Relaxed structures: Pm-3m TaIr3(100) on I-42d CuAlTe2(001)

5 cells of TaIr3(100) on 2 of CuAlTe2(001), with [02-1] along [110]; the film is strained by −2.1% and −2.1% in the plane and +1.6% along its normal. The learned potential PET-MAD placed the film on the substrate, for up to three pairs of terminations. DFT then relaxed up to 6 Å on each side of the interface, with the rest of the substrate held and the rest of the film rigid, and the same atoms of each slab alone.

The interface (14 Al, 14 Cu, 45 Ir, 15 Ta and 28 Te atoms), relaxed in r2SCAN+rVV10:
116
Lattice="6.0173 6.0173 0 -6.0173 6.0173 0 0 0 46.08" pbc="T T F"
Te -1.604 4.869 7.107
Te 4.414 4.869 7.107
Cu -2.387 3.642 9.104
Cu 3.63 3.642 9.104
Al -0.543 5.573 9.199
Al 5.474 5.573 9.199
Te -4.499 4.511 10.426
Te 1.518 4.511 10.426
Te -1.598 1.603 10.468
Te -1.598 7.62 10.468
Cu -3.025 6.016 11.925
Cu 2.993 6.016 11.925
Al 0.026 3.001 11.973
Al 0.026 9.018 11.973
Te -1.504 4.566 13.454
Te 4.513 4.566 13.454
Te -4.513 7.468 13.454
Te 1.504 7.468 13.454
Cu 0 0 14.949
Al -3.009 3.009 14.949
Al 3.009 3.009 14.949
Cu 0 6.017 14.949
Te -1.451 1.504 16.444
Te 1.451 4.513 16.444
Te -1.451 7.522 16.444
Te 1.451 10.53 16.444
Cu 0 3.009 17.94
Al -3.009 6.017 17.94
Al 3.009 6.017 17.94
Cu 0 9.026 17.94
Te 1.504 1.558 19.435
Te -1.504 4.459 19.435
Te 1.504 7.575 19.435
Te -1.504 10.477 19.435
Al 0 0 20.93
Cu -3.009 3.009 20.93
Cu 3.009 3.009 20.93
Al 0 6.017 20.93
Te -4.459 4.513 22.425
Te 1.558 4.513 22.425
Te -1.558 7.522 22.425
Te 4.459 7.522 22.425
Al 0.005 3.032 23.934
Cu -3.075 6.035 23.93
Cu 2.917 6.062 23.902
Al -0.018 9.084 23.913
Te -1.569 4.525 25.36
Te 4.476 4.625 25.358
Te 1.514 7.56 25.438
Te -4.417 7.587 25.477
Al -2.426 2.6 27.055
Al -2.32 8.717 27.081
Cu -0.171 0.997 27.325
Cu -0.256 7.066 27.275
Te 1.19 4.577 27.413
Te 1.185 10.569 27.358
Ir 0.539 2.729 29.209
Ir -3.037 3.945 29.193
Ir 2.991 3.928 29.206
Ir -0.668 5.191 29.222
Ir -4.251 6.35 29.224
Ir 1.78 6.398 29.227
Ir -1.845 7.534 29.209
Ir 4.184 7.563 29.198
Ir 0.553 8.762 29.217
Ir -0.653 11.176 29.228
Ir -0.041 0.927 31.146
Ta -1.232 3.336 31.075
Ir 1.15 4.557 31.137
Ir -2.47 5.763 31.136
Ta 3.553 5.773 31.08
Ta -0.043 6.939 31.102
Ta -3.657 8.188 31.076
Ir 2.364 8.193 31.128
Ir -1.247 9.355 31.136
Ta 1.146 10.577 31.098
Ir 0.56 2.751 33.108
Ir -3.054 3.959 33.126
Ir 2.963 3.954 33.109
Ir -0.647 5.154 33.114
Ir -4.264 6.358 33.124
Ir 1.755 6.366 33.106
Ir -1.852 7.559 33.121
Ir 4.167 7.564 33.114
Ir 0.559 8.768 33.126
Ir -0.648 11.165 33.118
Ir -0.046 0.945 35.091
Ta -1.249 3.351 35.053
Ir 1.157 4.555 35.091
Ir -2.453 5.759 35.091
Ta 3.565 5.758 35.053
Ta -0.046 6.962 35.053
Ta -3.656 8.165 35.053
Ir 2.361 8.166 35.091
Ir -1.25 9.369 35.091
Ta 1.158 10.572 35.053
Ir 0.557 2.75 37.071
Ir -3.053 3.953 37.071
Ir 2.964 3.951 37.069
Ir -0.646 5.154 37.069
Ir -4.257 6.358 37.069
Ir 1.761 6.36 37.071
Ir -1.85 7.564 37.071
Ir 4.167 7.561 37.069
Ir 0.557 8.764 37.069
Ir -0.646 11.174 37.071
Ir -0.043 0.94 38.989
Ta -1.247 3.352 39.015
Ir 1.16 4.551 38.989
Ir -2.45 5.754 38.989
Ta 3.567 5.759 39.015
Ta -0.043 6.962 39.015
Ta -3.654 8.166 39.015
Ir 2.364 8.161 38.989
Ir -1.247 9.365 38.989
Ta 1.16 10.573 39.015

The strained slab of Pm-3m TaIr3(100) alone (45 Ir and 15 Ta atoms), relaxed in r2SCAN+rVV10:
60
Lattice="6.0173 6.0173 0 -6.0173 6.0173 0 0 0 23.04" pbc="T T F"
Ir 0.545 2.741 6.627
Ir -3.066 3.945 6.627
Ir 2.952 3.945 6.627
Ir -0.659 5.148 6.627
Ir -4.269 6.352 6.627
Ir 1.748 6.351 6.627
Ir -1.862 7.555 6.627
Ir 4.155 7.555 6.627
Ir 0.545 8.759 6.627
Ir -0.659 11.165 6.627
Ta -1.261 3.343 8.425
Ta 3.553 5.75 8.425
Ta -0.057 6.954 8.425
Ta -3.667 8.157 8.425
Ta 1.146 10.564 8.425
Ir -0.057 0.936 8.537
Ir 1.146 4.547 8.537
Ir -2.464 5.75 8.537
Ir 2.35 8.157 8.537
Ir -1.26 9.361 8.537
Ir 0.545 2.741 10.493
Ir -3.066 3.945 10.493
Ir 2.952 3.945 10.493
Ir -0.659 5.148 10.493
Ir -4.269 6.352 10.493
Ir 1.748 6.352 10.493
Ir -1.862 7.555 10.493
Ir 4.155 7.555 10.493
Ir 0.545 8.759 10.493
Ir -0.659 11.166 10.493
Ta -1.26 3.343 12.434
Ta 3.554 5.75 12.434
Ta -0.057 6.953 12.434
Ta -3.667 8.157 12.434
Ta 1.147 10.564 12.434
Ir -0.057 0.937 12.472
Ir 1.146 4.547 12.472
Ir -2.464 5.75 12.472
Ir 2.35 8.157 12.472
Ir -1.261 9.361 12.472
Ir 0.546 2.741 14.452
Ir -3.064 3.945 14.452
Ir 2.953 3.942 14.45
Ir -0.658 5.146 14.45
Ir -4.268 6.349 14.45
Ir 1.75 6.352 14.452
Ir -1.861 7.555 14.452
Ir 4.156 7.553 14.45
Ir 0.546 8.756 14.45
Ir -0.657 11.166 14.452
Ir -0.055 0.932 16.37
Ta -1.258 3.344 16.396
Ir 1.149 4.543 16.37
Ir -2.462 5.746 16.37
Ta 3.556 5.75 16.396
Ta -0.055 6.954 16.396
Ta -3.665 8.157 16.396
Ir 2.352 8.153 16.37
Ir -1.258 9.356 16.37
Ta 1.149 10.564 16.396

The interface (14 Al, 14 Cu, 45 Ir, 15 Ta and 28 Te atoms), relaxed in r2SCAN+rVV10:
116
Lattice="6.0173 6.0173 0 -6.0173 6.0173 0 0 0 46.08" pbc="T T F"
Te -1.604 4.869 7.04
Te 4.414 4.869 7.04
Cu -2.387 3.642 9.038
Cu 3.63 3.642 9.038
Al -0.543 5.573 9.133
Al 5.474 5.573 9.133
Te -1.598 1.603 10.401
Te -4.499 4.511 10.359
Te 1.518 4.511 10.359
Te -1.598 7.62 10.401
Al 0.026 3.001 11.906
Cu -3.025 6.016 11.858
Cu 2.993 6.016 11.858
Al 0.026 9.018 11.906
Te -1.504 4.566 13.388
Te 4.513 4.566 13.388
Te -4.513 7.468 13.388
Te 1.504 7.468 13.388
Cu 0 0 14.883
Al -3.009 3.009 14.883
Al 3.009 3.009 14.883
Cu 0 6.017 14.883
Te -1.451 1.504 16.378
Te 1.451 4.513 16.378
Te -1.451 7.522 16.378
Te 1.451 10.53 16.378
Cu 0 3.009 17.873
Al -3.009 6.017 17.873
Al 3.009 6.017 17.873
Cu 0 9.026 17.873
Te 1.504 1.558 19.368
Te -1.504 4.459 19.368
Te 1.504 7.575 19.368
Te -1.504 10.477 19.368
Al 0 0 20.863
Cu -3.009 3.009 20.863
Cu 3.009 3.009 20.863
Al 0 6.017 20.863
Te -4.459 4.513 22.358
Te 1.558 4.513 22.358
Te -1.558 7.522 22.358
Te 4.459 7.522 22.358
Al 0.032 2.996 23.85
Cu 2.902 6.074 23.823
Cu -3.061 6.017 23.885
Al -0.03 9.114 23.862
Te -1.587 4.405 25.299
Te 4.492 4.722 25.287
Te 1.469 7.526 25.374
Te -4.386 7.608 25.419
Al 3.656 8.359 26.902
Al -2.276 8.852 26.989
Cu -0.085 0.956 27.3
Te 1.11 4.575 27.331
Cu -0.262 7.171 27.341
Te 1.321 10.534 27.357
Ir 4.181 7.588 29.185
Ta 0.56 2.692 29.326
Ir 2.969 3.917 29.255
Ir -0.603 5.192 29.338
Ir -4.252 6.336 29.336
Ta 1.812 6.446 29.31
Ta -1.866 7.528 29.301
Ir 0.571 8.788 29.323
Ta -0.72 11.181 29.325
Ta -2.94 3.969 29.379
Ir -0.044 0.92 31.248
Ir 1.189 4.567 31.248
Ir 3.567 5.766 31.222
Ir 2.392 8.184 31.244
Ir -1.246 9.372 31.232
Ir -1.189 3.343 31.256
Ir -2.432 5.756 31.265
Ir -0.01 6.974 31.252
Ir -3.664 8.167 31.251
Ir 1.164 10.571 31.261
Ir 2.983 3.957 33.234
Ir -0.623 5.162 33.246
Ir -4.242 6.361 33.245
Ir 4.186 7.566 33.23
Ir 0.575 8.771 33.241
Ta 0.58 2.754 33.269
Ta -3.036 3.959 33.27
Ta 1.775 6.363 33.268
Ta -1.831 7.568 33.268
Ta -0.632 11.171 33.265
Ir -0.027 0.948 35.213
Ir -1.23 3.356 35.214
Ir 1.176 4.558 35.213
Ir -2.434 5.761 35.213
Ir 3.584 5.762 35.214
Ir -0.027 6.966 35.214
Ir -3.637 8.169 35.214
Ir 2.38 8.168 35.213
Ir -1.231 9.372 35.213
Ir 1.177 10.576 35.214
Ta 0.576 2.753 37.238
Ta -3.035 3.957 37.238
Ir 2.982 3.957 37.206
Ir -0.628 5.161 37.206
Ir -4.239 6.364 37.206
Ta 1.779 6.364 37.238
Ta -1.831 7.567 37.238
Ir 4.185 7.568 37.206
Ir 0.575 8.771 37.206
Ta -0.628 11.178 37.238
Ir -0.024 0.949 39.075
Ir -1.226 3.354 39.076
Ir 1.18 4.56 39.075
Ir -2.43 5.763 39.075
Ir 3.588 5.761 39.076
Ir -0.023 6.964 39.076
Ir -3.633 8.168 39.076
Ir 2.383 8.17 39.075
Ir -1.227 9.373 39.075
Ir 1.181 10.574 39.076

The strained slab of Pm-3m TaIr3(100) alone (45 Ir and 15 Ta atoms), relaxed in r2SCAN+rVV10:
60
Lattice="6.0173 6.0173 0 -6.0173 6.0173 0 0 0 23.04" pbc="T T F"
Ta 0.565 2.747 6.611
Ta -3.045 3.95 6.611
Ta 1.769 6.357 6.611
Ta -1.841 7.56 6.611
Ta -0.638 11.171 6.611
Ir 2.972 3.948 6.664
Ir -0.638 5.152 6.664
Ir -4.248 6.355 6.664
Ir 4.176 7.559 6.664
Ir 0.566 8.762 6.664
Ir -0.036 0.94 8.581
Ir -1.24 3.347 8.581
Ir 1.167 4.551 8.581
Ir -2.443 5.754 8.581
Ir 3.574 5.754 8.581
Ir -0.036 6.958 8.581
Ir -3.647 8.161 8.581
Ir 2.371 8.161 8.581
Ir -1.24 9.364 8.581
Ir 1.167 10.568 8.581
Ta 0.565 2.745 10.573
Ta -3.045 3.949 10.573
Ir 2.972 3.949 10.561
Ir -0.638 5.152 10.562
Ir -4.248 6.356 10.561
Ta 1.769 6.356 10.573
Ta -1.842 7.559 10.573
Ir 4.176 7.559 10.562
Ir 0.565 8.763 10.562
Ta -0.638 11.17 10.573
Ir -0.037 0.94 12.531
Ir -1.24 3.348 12.531
Ir 1.167 4.55 12.531
Ir -2.444 5.754 12.531
Ir 3.574 5.755 12.531
Ir -0.036 6.958 12.531
Ir -3.647 8.162 12.531
Ir 2.37 8.161 12.531
Ir -1.24 9.364 12.531
Ir 1.167 10.569 12.531
Ir 2.972 3.95 14.523
Ir -0.638 5.153 14.523
Ir -4.248 6.357 14.523
Ir 4.176 7.56 14.523
Ir 0.566 8.764 14.523
Ta 0.566 2.746 14.555
Ta -3.044 3.949 14.555
Ta 1.77 6.356 14.555
Ta -1.841 7.559 14.555
Ta -0.637 11.17 14.555
Ir -0.033 0.941 16.392
Ir -1.236 3.346 16.393
Ir 1.171 4.552 16.392
Ir -2.44 5.755 16.392
Ir 3.578 5.753 16.393
Ir -0.032 6.956 16.393
Ir -3.643 8.16 16.393
Ir 2.374 8.162 16.392
Ir -1.236 9.366 16.392
Ir 1.171 10.567 16.393
